Relaxed point defects in HgAl4Mg9Se16 (C2)

Each is one defect in a periodic cell, named by the atoms that it adds and removes. Nearby atoms may have rearranged, and its site needn't be the most stable one. Unless it was free, the lattice is the bulk crystal's, which may come from another functional.

Hg in place of one Se atom (Al12Hg4Mg27Se47, charge -4), relaxed in r2SCAN:
90
Lattice="6.6328 -8.6489 -0.1343 6.6328 8.6489 -0.1343 -3.0649 0 20.5047" pbc="T T T"
Hg 13.147 0.006 -0.253
Hg 5.838 4.085 -0.108
Hg 6.757 -2.991 -0.014
Se 8.527 1.575 0.28
Se 1.985 -1.659 0.47
Se 8.828 -4.497 0.641
Al 3.781 -0.098 0.916
Al 10.4 2.865 0.894
Al 4.178 5.546 1.375
Se 5.743 -6.961 1.838
Se 5.635 -1.37 1.782
Se 9.775 -1.232 2.54
Se 2.915 -4.282 2.749
Se 3.077 1.296 2.674
Se 5.659 4.461 3.039
Al 4.757 -2.891 3.441
Al 11.63 0.055 3.355
Se 6.661 -4.106 3.988
Se 6.998 1.145 3.962
Al 4.859 2.35 4.034
Se 6.858 7.487 4.194
Mg 8.575 -2.476 4.48
Mg 8.782 2.831 4.547
Mg 2.258 0.257 4.828
Se 10.915 1.46 5.248
Hg 3.643 4.339 5.166
Se 4.157 -1.48 5.381
Mg 5.995 5.534 5.848
Mg 6.376 -5.676 5.956
Mg 6.187 0.067 6.057
Se 8.295 4.294 6.603
Se 8.22 -1.337 6.785
Se 1.744 1.61 6.954
Mg 10.368 -0.064 7.26
Mg 4.071 2.982 7.289
Mg 3.651 -2.962 7.396
Se 5.696 -4.344 8.099
Se 5.759 7.217 8.075
Se 5.749 1.299 8.251
Mg 7.725 2.843 8.599
Mg 7.784 -2.966 8.673
Mg 1.085 0.037 8.807
Se 9.756 1.402 9.333
Se 3.073 -1.511 9.467
Se 3.131 4.246 9.52
Mg 5.132 5.721 9.997
Mg 5.143 -5.824 10.082
Mg 5.124 -0.169 10.163
Se 7.154 4.267 10.693
Se 7.177 -1.559 10.799
Se 0.523 1.419 10.942
Mg 9.197 -0.076 11.344
Mg 2.516 -2.946 11.494
Mg 2.559 2.857 11.545
Se 4.556 7.093 12.139
Se 4.53 -4.414 12.151
Se 4.53 1.309 12.168
Mg 6.566 2.762 12.649
Mg 6.569 -3.016 12.787
Mg -0.106 -0.074 12.895
Se 8.581 1.379 13.377
Se 1.923 -1.481 13.521
Se 1.957 4.267 13.625
Mg 3.92 -5.77 14.254
Mg 3.93 -0.038 14.262
Mg 3.973 5.746 14.269
Se 5.991 4.156 14.711
Se 5.942 -1.599 14.847
Se -0.682 1.348 14.979
Mg 7.949 -0.034 15.442
Mg 1.286 -2.905 15.561
Mg 1.344 2.861 15.693
Se 3.331 -4.254 16.192
Se 3.383 1.458 16.203
Se 3.37 7.293 16.184
Al 5.293 2.792 16.671
Al 5.207 -2.928 16.799
Al -1.411 -0.008 16.906
Se 7.135 1.423 17.334
Se 7.071 -4.303 17.425
Se 0.514 -1.357 17.428
Se 4.557 4.435 18.136
Se 4.426 -7.055 18.369
Se 4.442 -1.34 18.4
Al -0.288 -2.934 19.108
Al 6.301 0.047 19.213
Al -0.259 2.809 19.354
Se 8.042 -1.537 19.646
Se 1.517 -4.426 19.669
Se 1.52 1.301 19.672

Hg in place of one Se atom (Al12Hg4Mg27Se47, charge +1, atomic moments summing to 0.4 μB), relaxed in r2SCAN:
90
Lattice="6.6328 -8.6489 -0.1343 6.6328 8.6489 -0.1343 -3.0649 0 20.5047" pbc="T T T"
Se 8.762 1.436 0.533
Se 8.709 -4.392 0.556
Se 2.113 -1.557 0.69
Al 10.436 3.159 0.76
Al 10.535 -2.873 1.028
Al 3.916 0.026 1.116
Se 5.799 -1.295 1.874
Se 5.784 4.464 1.88
Hg 5.697 -6.952 1.995
Se 3.097 -4.224 2.812
Se 9.792 -1.39 2.765
Se 3.1 1.477 2.854
Al 5.021 -2.926 3.483
Al 5.012 2.84 3.508
Al 11.764 -0.252 3.579
Se 6.852 -4.39 3.899
Se 6.885 1.487 3.963
Se 7.024 7.091 4.075
Mg 8.886 -2.964 4.611
Mg 8.929 2.843 4.586
Mg 2.34 -0.04 4.809
Se 10.948 1.293 5.279
Se 4.354 -1.579 5.393
Se 4.289 4.195 5.395
Mg 6.316 -5.772 6.007
Mg 6.34 0.022 5.981
Mg 6.346 5.678 6.077
Se 8.297 -1.514 6.641
Se 8.362 4.22 6.677
Se 1.68 1.406 6.807
Mg 10.305 -0.119 7.369
Mg 3.703 -2.972 7.488
Mg 3.693 2.8 7.502
Se 5.716 -4.406 8.081
Se 5.71 1.362 8.078
Se 5.704 7.116 8.097
Mg 7.701 -2.918 8.716
Mg 7.713 2.823 8.732
Mg 1.061 -0.034 8.849
Se 9.724 1.37 9.357
Se 3.083 -1.48 9.466
Se 3.086 4.286 9.489
Mg 5.096 -5.82 10.122
Mg 5.095 -0.044 10.126
Mg 5.095 5.722 10.152
Se 7.119 -1.471 10.757
Se 7.121 4.292 10.757
Se 0.49 1.413 10.894
Mg 9.128 -0.024 11.424
Mg 2.49 -2.886 11.531
Mg 2.498 2.87 11.551
Se 4.494 -4.362 12.138
Se 4.497 1.388 12.165
Se 4.498 7.156 12.188
Mg 6.501 -2.927 12.759
Mg 6.493 2.848 12.765
Mg -0.134 -0.032 12.9
Se 8.521 1.466 13.429
Se 1.889 -1.422 13.561
Se 1.897 4.345 13.575
Mg 3.858 -5.672 14.24
Mg 3.875 0.055 14.269
Mg 3.875 5.829 14.292
Se 5.903 -1.505 14.848
Se 5.903 4.272 14.86
Se -0.744 1.438 14.958
Mg 7.892 0.055 15.459
Mg 1.275 -2.82 15.607
Mg 1.29 2.942 15.619
Se 3.31 -4.199 16.25
Se 3.3 1.539 16.263
Se 3.286 7.342 16.276
Al 5.189 -2.862 16.737
Al 5.166 2.899 16.728
Al -1.489 0.078 16.81
Se 7.079 -4.22 17.421
Se 7.076 1.558 17.386
Se 0.402 -1.258 17.477
Se 4.378 -6.943 18.352
Se 4.435 -1.228 18.362
Se 4.39 4.524 18.355
Al 6.301 0.098 19.118
Al -0.359 -2.769 19.167
Al -0.308 2.937 19.283
Se 1.482 -4.261 19.51
Se 8.088 -1.47 19.634
Se 1.472 1.349 19.695
Hg 3.704 8.458 20.023
Hg 3.595 -2.803 20.343
Hg 3.541 2.927 20.345

Hg in place of one Se atom (Al12Hg4Mg27Se47, charge -1, atomic moments summing to 0.5 μB), loosely relaxed in r2SCAN:
90
Lattice="6.6328 -8.6489 -0.1343 6.6328 8.6489 -0.1343 -3.0649 0 20.5047" pbc="T T T"
Hg 7.126 -7.643 0.134
Se 8.774 -4.383 0.453
Se 2.077 -1.45 0.503
Se 8.68 1.459 0.554
Al 10.367 3.152 0.91
Al 10.523 -2.777 0.98
Al 3.9 -0.029 1.024
Se 5.806 -1.302 1.856
Se 5.752 4.494 1.892
Hg 5.501 -7.034 2.119
Se 9.643 -1.467 2.838
Se 3.152 1.451 2.811
Se 2.946 -4.088 2.858
Al 4.958 -2.908 3.443
Al 5.018 2.829 3.465
Al 11.518 -0.155 3.643
Se 6.75 -4.42 3.915
Se 6.903 1.506 3.987
Se 6.843 7.184 4.104
Mg 8.819 -3.061 4.621
Mg 8.934 2.885 4.591
Mg 2.258 -0.049 4.701
Se 4.308 -1.547 5.375
Se 4.266 4.15 5.396
Se 10.79 1.279 5.497
Mg 6.335 -0.005 5.944
Mg 6.228 -5.842 5.983
Mg 6.29 5.681 6.031
Se 8.245 -1.587 6.675
Se 8.316 4.252 6.699
Se 1.651 1.384 6.761
Mg 3.695 -2.971 7.438
Mg 10.229 -0.201 7.481
Mg 3.68 2.747 7.464
Se 5.675 -4.441 8.078
Se 5.713 1.329 8.067
Se 5.679 7.068 8.117
Mg 7.669 -2.985 8.731
Mg 7.71 2.8 8.712
Mg 1.055 -0.078 8.777
Se 3.089 -1.502 9.444
Se 9.685 1.338 9.438
Se 3.083 4.234 9.467
Mg 5.082 -5.855 10.118
Mg 5.104 -0.073 10.112
Mg 5.099 5.653 10.146
Se 7.12 -1.505 10.764
Se 0.507 1.389 10.809
Se 7.136 4.246 10.759
Mg 2.521 -2.936 11.499
Mg 9.125 -0.068 11.495
Mg 2.503 2.832 11.535
Se 4.517 -4.4 12.141
Se 4.517 1.368 12.14
Se 4.519 7.107 12.16
Mg 6.504 -2.941 12.785
Mg -0.095 -0.072 12.803
Mg 6.525 2.806 12.783
Se 1.928 -1.442 13.483
Se 8.557 1.449 13.473
Se 1.922 4.334 13.53
Mg 3.933 -5.721 14.287
Mg 3.893 0.043 14.263
Mg 3.916 5.788 14.29
Se 5.947 -1.466 14.829
Se -0.638 1.392 14.823
Se 5.935 4.227 14.847
Mg 1.304 -2.838 15.541
Mg 7.958 0.046 15.538
Mg 1.3 2.96 15.606
Se 3.371 -4.129 16.182
Se 3.316 1.549 16.217
Se 3.385 7.336 16.217
Al 5.245 -2.81 16.751
Al -1.353 0.047 16.751
Al 5.203 2.866 16.766
Se 7.211 -4.084 17.357
Se 0.512 -1.313 17.409
Se 7.089 1.525 17.428
Se 4.563 -6.868 18.038
Se 4.438 4.533 18.315
Se 4.483 -1.223 18.394
Al -0.247 2.986 19.133
Al -0.303 -2.761 19.169
Al 6.383 0.044 19.229
Se 1.464 -4.335 19.592
Se 1.504 1.387 19.654
Se 8.247 -1.258 19.857
Hg 3.587 -2.884 20.331
Hg 3.534 2.98 20.344

Hg in place of one Se atom (Al12Hg4Mg27Se47, charge -3, atomic moments summing to 0.3 μB), loosely relaxed in r2SCAN:
90
Lattice="6.6328 -8.6489 -0.1343 6.6328 8.6489 -0.1343 -3.0649 0 20.5047" pbc="T T T"
Hg 6.746 -2.962 -0.065
Hg 5.841 4.075 -0.089
Se 8.536 1.579 0.313
Se 2.025 -1.589 0.538
Se 8.807 -4.478 0.624
Al 10.407 2.901 0.861
Al 3.83 -0.04 0.987
Al 4.171 5.56 1.314
Se 5.738 -6.927 1.795
Se 5.683 -1.354 1.807
Se 9.788 -1.255 2.54
Se 2.976 -4.283 2.776
Se 3.111 1.365 2.764
Se 5.616 4.453 3.106
Al 11.627 0.094 3.29
Al 4.827 -2.898 3.443
Se 6.748 -4.105 4.002
Se 7.018 1.122 4.011
Se 0.261 -1.144 4.13
Al 4.911 2.339 4.123
Mg 8.584 -2.396 4.525
Mg 8.8 2.822 4.543
Mg 2.277 0.176 4.812
Se 10.921 1.431 5.228
Hg 3.731 4.446 5.296
Se 4.193 -1.515 5.397
Mg 6.161 5.675 5.656
Mg 6.336 -5.68 5.945
Mg 6.194 0.056 6.11
Se 8.243 4.284 6.59
Se 8.219 -1.329 6.832
Se 1.621 1.478 6.918
Mg 3.862 2.736 7.241
Mg 10.379 -0.072 7.262
Mg 3.624 -2.983 7.407
Se 5.732 7.101 7.985
Se 5.676 -4.363 8.083
Se 5.722 1.332 8.265
Mg 7.735 2.834 8.625
Mg 7.77 -2.998 8.679
Mg 1.031 -0.066 8.827
Se 9.766 1.392 9.322
Se 3.13 4.178 9.43
Se 3.072 -1.527 9.468
Mg 5.111 5.674 9.988
Mg 5.135 -5.821 10.093
Mg 5.12 -0.172 10.175
Se 7.15 4.259 10.702
Se 7.172 -1.576 10.785
Se 0.502 1.385 10.909
Mg 9.183 -0.078 11.346
Mg 2.512 -2.947 11.515
Mg 2.554 2.821 11.503
Se 4.545 7.076 12.101
Se 4.525 -4.413 12.153
Se 4.527 1.303 12.177
Mg 6.552 2.77 12.681
Mg 6.559 -3.01 12.796
Mg -0.119 -0.085 12.893
Se 8.574 1.383 13.372
Se 1.918 -1.474 13.532
Se 1.954 4.253 13.575
Mg 3.958 5.745 14.25
Mg 3.907 -5.763 14.261
Mg 3.917 -0.021 14.289
Se 5.977 4.173 14.748
Se 5.938 -1.585 14.851
Se -0.693 1.354 14.964
Mg 7.947 -0.022 15.448
Mg 1.285 -2.891 15.584
Mg 1.335 2.869 15.664
Se 3.331 -4.245 16.205
Se 3.371 1.485 16.231
Se 3.369 7.292 16.173
Al 5.28 2.816 16.711
Al 5.208 -2.921 16.795
Al -1.414 -0.003 16.89
Se 7.137 1.44 17.344
Se 7.067 -4.311 17.42
Se 0.513 -1.334 17.453
Se 4.558 4.473 18.189
Se 4.422 -7.044 18.352
Se 4.442 -1.321 18.391
Al -0.285 -2.878 19.154
Al 6.298 0.068 19.215
Al -0.271 2.811 19.348
Se 1.529 -4.387 19.643
Se 8.052 -1.516 19.638
Se 1.539 1.337 19.71
Hg 10.111 0.006 20.224

Hg in place of one Al atom (Al11Hg4Mg27Se48, charge -1), loosely relaxed in r2SCAN:
90
Lattice="6.6328 -8.6489 -0.1343 6.6328 8.6489 -0.1343 -3.0649 0 20.5047" pbc="T T T"
Hg 6.622 -8.64 -0.044
Se 8.68 -4.377 0.527
Se 8.522 1.108 0.549
Se 2.109 -1.55 0.641
Al 10.521 -2.87 0.935
Hg 10.507 2.883 0.986
Al 3.896 0.01 1.089
Se 5.782 4.472 1.815
Se 5.799 -1.258 1.875
Se 6.027 -7.128 2.007
Se 9.835 -1.381 2.717
Se 3.165 1.511 2.844
Se 3.044 -4.035 3.019
Al 11.766 -0.075 3.373
Al 5.007 -2.846 3.534
Al 5.059 2.873 3.466
Se 6.898 -4.198 3.995
Se 6.949 1.566 4.01
Se 6.966 7.199 4.066
Mg 8.943 -2.852 4.61
Mg 8.987 2.951 4.638
Mg 2.318 0.013 4.755
Se 10.969 1.337 5.243
Se 4.311 4.23 5.379
Se 4.362 -1.444 5.452
Mg 6.327 -5.726 5.931
Mg 6.374 0.088 5.984
Mg 6.348 5.74 6.017
Se 8.339 -1.436 6.677
Se 8.346 4.297 6.748
Se 1.679 1.443 6.804
Mg 10.36 -0.043 7.325
Mg 3.721 -2.913 7.466
Mg 3.705 2.828 7.457
Se 5.717 -4.389 8.063
Se 5.718 1.401 8.106
Se 5.711 7.134 8.096
Mg 7.71 -2.904 8.679
Mg 7.72 2.858 8.748
Mg 1.074 -0.019 8.82
Se 9.732 1.389 9.36
Se 3.086 -1.467 9.488
Se 3.084 4.284 9.479
Mg 5.109 -5.803 10.098
Mg 5.1 -0.033 10.124
Mg 5.094 5.725 10.129
Se 7.116 -1.481 10.742
Se 7.111 4.297 10.787
Se 0.483 1.402 10.887
Mg 9.126 -0.034 11.41
Mg 2.493 -2.889 11.542
Mg 2.493 2.86 11.538
Se 4.494 -4.379 12.127
Se 4.487 1.376 12.168
Se 4.49 7.138 12.171
Mg 6.498 -2.933 12.755
Mg 6.482 2.834 12.787
Mg -0.14 -0.05 12.905
Se 8.499 1.428 13.421
Se 1.882 -1.44 13.564
Se 1.881 4.32 13.557
Mg 3.864 -5.735 14.221
Mg 3.871 0.034 14.288
Mg 3.867 5.802 14.288
Se 5.893 -1.529 14.829
Se 5.884 4.245 14.86
Se -0.76 1.376 14.964
Mg 7.873 0.04 15.498
Mg 1.257 -2.852 15.626
Mg 1.253 2.907 15.616
Se 3.292 -4.251 16.176
Se 3.284 1.54 16.24
Se 3.267 7.308 16.236
Al 5.157 -2.918 16.719
Al 5.153 2.885 16.772
Al -1.506 0.024 16.877
Se 7.04 -4.266 17.389
Se 7.024 1.508 17.416
Se 0.395 -1.31 17.472
Se 4.371 -1.304 18.289
Se 4.355 -7.043 18.379
Se 4.394 4.505 18.372
Al 6.236 -0.026 19.125
Al -0.308 -2.837 19.212
Al -0.383 2.903 19.278
Se 1.507 -4.335 19.448
Se 8.101 -1.524 19.538
Se 1.421 1.363 19.681
Hg 3.466 -2.849 20.324
Hg 3.614 2.818 20.351

Al in place of one Se atom (Al13Hg3Mg27Se47, charge +1), relaxed in r2SCAN:
90
Lattice="6.6328 -8.6489 -0.1343 6.6328 8.6489 -0.1343 -3.0649 0 20.5047" pbc="T T T"
Hg 6.716 2.892 -0.128
Se 8.886 1.455 0.544
Se 8.728 -4.347 0.566
Se 2.107 -1.565 0.67
Al 10.648 3.146 0.777
Al 10.578 -2.83 1.034
Al 3.908 0.015 1.104
Se 5.782 -1.327 1.881
Se 5.791 4.445 1.873
Al 5.869 -6.438 2.408
Se 3.049 -4.239 2.796
Se 9.908 -1.321 2.764
Se 3.085 1.457 2.855
Al 4.923 -2.928 3.461
Al 11.92 -0.035 3.517
Al 5.009 2.827 3.49
Se 6.761 -4.496 3.886
Se 6.873 1.462 3.944
Se 7.024 7.099 4.089
Mg 8.967 -2.947 4.521
Mg 8.902 2.84 4.588
Mg 2.34 -0.071 4.816
Se 10.886 1.292 5.344
Se 4.358 -1.608 5.407
Se 4.274 4.167 5.384
Mg 6.345 0.001 5.962
Mg 6.258 -5.846 6.097
Mg 6.325 5.683 6.059
Se 8.271 -1.592 6.588
Se 8.326 4.21 6.68
Se 1.669 1.384 6.813
Mg 10.257 -0.169 7.375
Mg 3.669 -2.997 7.495
Mg 3.683 2.779 7.503
Se 5.689 -4.413 8.109
Se 5.701 1.33 8.062
Se 5.676 7.095 8.098
Mg 7.693 -2.945 8.711
Mg 7.694 2.802 8.729
Mg 1.035 -0.058 8.851
Se 9.696 1.339 9.357
Se 3.062 -1.494 9.464
Se 3.076 4.262 9.487
Mg 5.064 -5.849 10.133
Mg 5.08 -0.065 10.12
Mg 5.079 5.704 10.158
Se 7.109 -1.489 10.743
Se 7.105 4.273 10.753
Se 0.473 1.402 10.887
Mg 9.109 -0.041 11.433
Mg 2.468 -2.898 11.53
Mg 2.482 2.855 11.556
Se 4.477 -4.366 12.13
Se 4.484 1.372 12.155
Se 4.484 7.144 12.189
Mg 6.488 -2.938 12.753
Mg 6.473 2.838 12.767
Mg -0.15 -0.04 12.896
Se 8.508 1.464 13.424
Se 1.874 -1.427 13.553
Se 1.889 4.344 13.571
Mg 3.839 -5.665 14.236
Mg 3.863 0.045 14.266
Mg 3.866 5.827 14.302
Se 5.9 -1.507 14.84
Se -0.751 1.454 14.935
Se 5.894 4.272 14.857
Mg 7.884 0.055 15.455
Mg 1.263 -2.815 15.608
Mg 1.285 2.943 15.618
Se 3.31 -4.182 16.239
Se 3.294 1.537 16.255
Se 3.289 7.358 16.278
Al 5.19 -2.853 16.74
Al 5.158 2.898 16.726
Al -1.484 0.101 16.791
Se 7.081 -4.215 17.421
Se 7.08 1.568 17.369
Se 0.395 -1.24 17.468
Se 4.399 -6.919 18.347
Se 4.455 -1.201 18.361
Se 4.384 4.522 18.351
Al -0.355 -2.776 19.147
Al 6.335 0.112 19.121
Al -0.285 2.953 19.303
Se 1.494 -4.245 19.462
Se 8.111 -1.48 19.6
Se 1.498 1.37 19.724
Hg 3.723 8.435 19.939
Hg 3.577 -2.802 20.292

Al in place of one Se atom (Al13Hg3Mg27Se47, charge +3), relaxed in r2SCAN:
90
Lattice="6.6328 -8.6489 -0.1343 6.6328 8.6489 -0.1343 -3.0649 0 20.5047" pbc="T T T"
Se 8.677 -4.324 0.337
Hg 6.518 -7.844 0.58
Se 1.951 -1.463 0.597
Se 8.723 1.358 0.586
Al 9.929 3.339 0.643
Al 10.604 -2.801 1.03
Al 3.803 -0.072 0.966
Se 5.761 -1.255 1.832
Al 7.749 -5.958 1.888
Se 5.767 4.444 1.851
Se 9.617 -1.44 2.78
Se 3.051 -4.268 2.85
Se 3.09 1.451 2.885
Al 4.97 -2.935 3.328
Al 5.035 2.918 3.531
Se 6.878 -4.528 3.782
Al 11.483 -0.491 3.837
Se 6.79 1.421 3.924
Se 6.893 7.132 3.941
Mg 8.807 2.789 4.592
Mg 8.89 -3.032 4.678
Mg 2.299 -0.168 4.851
Se 10.896 1.295 5.227
Se 4.372 -1.69 5.31
Se 4.286 4.176 5.43
Mg 6.349 -5.927 6.047
Mg 6.308 -0.018 5.997
Mg 6.357 5.681 6.072
Se 8.271 -1.554 6.622
Se 8.341 4.204 6.641
Se 1.725 1.319 6.797
Mg 10.266 -0.144 7.422
Mg 3.711 -3.039 7.491
Mg 3.707 2.751 7.564
Se 5.741 -4.467 8.01
Se 5.715 1.313 8.071
Se 5.692 7.114 8.055
Mg 7.699 -2.955 8.744
Mg 7.689 2.814 8.745
Mg 1.07 -0.09 8.899
Se 9.713 1.381 9.343
Se 3.1 -1.536 9.436
Se 3.088 4.269 9.482
Mg 5.109 -5.843 10.132
Mg 5.094 -0.086 10.146
Mg 5.094 5.714 10.155
Se 7.128 -1.493 10.745
Se 7.111 4.281 10.745
Se 0.497 1.391 10.886
Mg 9.126 -0.028 11.435
Mg 2.496 -2.924 11.536
Mg 2.502 2.848 11.561
Se 4.499 -4.394 12.141
Se 4.496 1.365 12.152
Se 4.499 7.157 12.166
Mg 6.503 -2.95 12.755
Mg 6.489 2.825 12.762
Mg -0.141 -0.035 12.923
Se 8.52 1.457 13.436
Se 1.884 -1.444 13.541
Se 1.896 4.325 13.566
Mg 3.864 -5.701 14.267
Mg 3.861 0.033 14.254
Mg 3.872 5.818 14.266
Se 5.906 -1.508 14.834
Se 5.895 4.245 14.858
Se -0.748 1.408 15.001
Mg 7.923 0.026 15.456
Mg 1.286 -2.857 15.57
Mg 1.294 2.927 15.605
Se 3.313 -4.218 16.294
Se 3.287 1.501 16.272
Se 3.281 7.278 16.279
Al 5.217 -2.903 16.679
Al 5.156 2.856 16.696
Al -1.519 0.033 16.851
Se 7.145 -4.175 17.441
Se 7.089 1.549 17.395
Se 0.419 -1.298 17.456
Se 4.548 -1.226 18.341
Se 4.355 4.504 18.33
Se 4.358 -7.075 18.422
Al -0.461 -2.699 19.141
Al 6.423 0.078 19.14
Al -0.357 2.826 19.06
Se 1.386 -4.325 19.522
Se 1.467 1.331 19.67
Se 8.34 -1.212 19.903
Hg 3.33 -2.611 20.129
Hg 3.493 2.909 20.226

Al in place of one Se atom (Al13Hg3Mg27Se47, charge +5), relaxed in r2SCAN:
90
Lattice="6.6328 -8.6489 -0.1343 6.6328 8.6489 -0.1343 -3.0649 0 20.5047" pbc="T T T"
Se 8.633 -4.342 0.61
Se 8.635 1.195 0.607
Al 10.28 -2.632 0.661
Se 1.873 -1.677 0.668
Al 10.466 2.774 0.908
Se 5.669 4.689 1.019
Al 3.648 -0.172 1.232
Se 5.742 -7.099 1.866
Se 5.652 -1.288 1.976
Al 4.874 2.604 2.017
Se 9.765 -1.442 2.683
Se 2.913 1.465 2.839
Al 7.237 5.026 2.766
Se 2.999 -4.359 2.919
Al 11.589 -0.06 3.3
Al 4.92 -2.891 3.566
Se 6.686 -4.386 3.943
Se 6.372 3.004 3.935
Se 6.913 7.096 4.04
Mg 8.349 -2.606 4.419
Mg 8.881 2.687 4.714
Mg 2.388 0.033 4.865
Se 10.916 1.187 5.246
Se 4.168 -1.677 5.513
Mg 6.218 -5.757 6.072
Mg 6.604 5.707 6.225
Mg 6.103 -0.451 6.602
Se 8.315 -1.597 6.703
Se 1.519 1.314 6.84
Se 8.402 4.082 6.773
Mg 10.309 -0.141 7.423
Mg 3.658 -3.079 7.718
Mg 3.397 2.384 8.094
Se 5.634 6.991 8.099
Se 5.712 -4.443 8.164
Se 5.679 1.385 8.187
Mg 7.697 -3.014 8.874
Mg 7.75 2.762 8.901
Mg 0.947 -0.142 8.975
Se 9.764 1.321 9.39
Se 3.075 -1.442 9.536
Se 3.081 4.259 9.651
Mg 5.107 -5.855 10.254
Mg 5.106 -0.074 10.324
Mg 5.136 5.646 10.263
Se 7.134 -1.492 10.818
Se 7.197 4.298 10.808
Se 0.524 1.397 10.943
Mg 9.154 -0.052 11.49
Mg 2.542 -2.877 11.656
Mg 2.489 2.847 11.753
Se 4.518 -4.377 12.229
Se 4.552 7.178 12.179
Se 4.528 1.405 12.284
Mg 6.574 2.828 12.796
Mg 6.509 -2.931 12.862
Mg -0.09 -0.038 12.978
Se 8.555 1.42 13.484
Se 1.939 -1.401 13.649
Se 1.912 4.377 13.691
Mg 3.874 -5.718 14.324
Mg 3.906 5.879 14.268
Mg 3.922 0.035 14.377
Se 5.983 4.375 14.77
Se 5.932 -1.533 14.975
Se -0.697 1.414 15.034
Mg 7.937 0.042 15.527
Mg 1.363 -2.789 15.693
Mg 1.293 2.933 15.685
Se 3.378 7.351 16.297
Se 3.289 -4.291 16.364
Se 3.326 1.568 16.353
Al 5.188 2.979 16.518
Al 5.159 -2.946 16.784
Al -1.382 0.041 16.881
Se 7.024 1.652 17.38
Se 7.086 -4.258 17.525
Se 0.539 -1.236 17.664
Se 4.304 4.727 18.069
Se 4.282 -1.26 18.346
Se 4.463 -7.008 18.419
Al 6.178 0.084 18.954
Al -0.375 -2.83 19.169
Se 8.001 -1.387 19.321
Al -0.352 2.952 19.363
Se 1.381 -4.428 19.747
Hg 4.318 2.84 19.681
Hg 10.09 0.057 20.069
Hg 3.444 -2.795 20.298
Se 1.545 1.524 20.271

Al in place of one Se atom (Al13Hg3Mg27Se47, charge -1), loosely relaxed in r2SCAN:
90
Lattice="6.6328 -8.6489 -0.1343 6.6328 8.6489 -0.1343 -3.0649 0 20.5047" pbc="T T T"
Hg 6.664 2.955 -0.137
Hg 7.06 -7.752 0.41
Se 8.784 -4.337 0.489
Se 2.079 -1.418 0.53
Se 8.752 1.478 0.56
Al 10.483 3.173 0.94
Al 10.562 -2.737 0.971
Al 3.935 -0.029 1.047
Se 5.81 -1.356 1.874
Se 5.762 4.492 1.881
Al 5.754 -6.648 2.196
Se 2.863 -4.064 2.842
Se 9.752 -1.399 2.809
Se 3.179 1.432 2.843
Al 4.889 -2.964 3.412
Al 11.694 0.006 3.509
Al 5.04 2.833 3.463
Se 6.695 -4.579 3.807
Se 6.91 1.493 3.972
Se 6.881 7.183 4.11
Mg 8.849 -3.076 4.487
Mg 8.918 2.904 4.586
Mg 2.297 -0.092 4.729
Se 4.342 -1.607 5.382
Se 10.778 1.289 5.45
Se 4.253 4.146 5.38
Mg 6.345 -0.03 5.918
Mg 6.214 -5.899 6.005
Mg 6.271 5.702 6.024
Se 8.237 -1.658 6.595
Se 8.284 4.251 6.703
Se 1.658 1.363 6.777
Mg 10.2 -0.214 7.402
Mg 3.674 -2.998 7.452
Mg 3.68 2.741 7.461
Se 5.708 1.303 8.047
Se 5.67 -4.462 8.072
Se 5.652 7.079 8.115
Mg 7.67 -3.003 8.699
Mg 7.691 2.792 8.709
Mg 1.034 -0.083 8.802
Se 3.073 -1.509 9.448
Se 9.669 1.313 9.394
Se 3.08 4.223 9.47
Mg 5.059 -5.876 10.111
Mg 5.096 -0.084 10.104
Mg 5.08 5.669 10.151
Se 7.115 -1.524 10.739
Se 0.484 1.38 10.847
Se 7.116 4.249 10.754
Mg 2.493 -2.926 11.511
Mg 9.109 -0.069 11.469
Mg 2.491 2.828 11.545
Se 4.496 -4.398 12.126
Se 4.507 1.357 12.138
Se 4.504 7.12 12.174
Mg 6.497 -2.951 12.773
Mg 6.5 2.818 12.782
Mg -0.125 -0.053 12.873
Se 8.534 1.452 13.448
Se 1.908 -1.439 13.511
Se 1.915 4.335 13.543
Mg 3.892 -5.694 14.274
Mg 3.89 0.038 14.27
Mg 3.901 5.809 14.311
Se 5.934 -1.489 14.83
Se -0.694 1.427 14.897
Se 5.926 4.245 14.851
Mg 7.926 0.059 15.521
Mg 1.298 -2.832 15.582
Mg 1.296 2.96 15.626
Se 3.361 -4.15 16.217
Se 3.316 1.551 16.222
Se 3.345 7.359 16.234
Al 5.243 -2.826 16.769
Al -1.417 0.087 16.824
Al 5.192 2.888 16.771
Se 7.183 -4.127 17.394
Se 0.473 -1.268 17.416
Se 7.085 1.548 17.414
Se 4.513 -6.935 18.262
Se 4.405 4.547 18.319
Se 4.511 -1.211 18.396
Al -0.347 -2.721 19.157
Al 6.414 0.069 19.23
Al -0.258 2.966 19.207
Se 1.418 -4.275 19.553
Se 1.526 1.39 19.687
Se 8.301 -1.236 19.821
Hg 3.563 -2.901 20.278
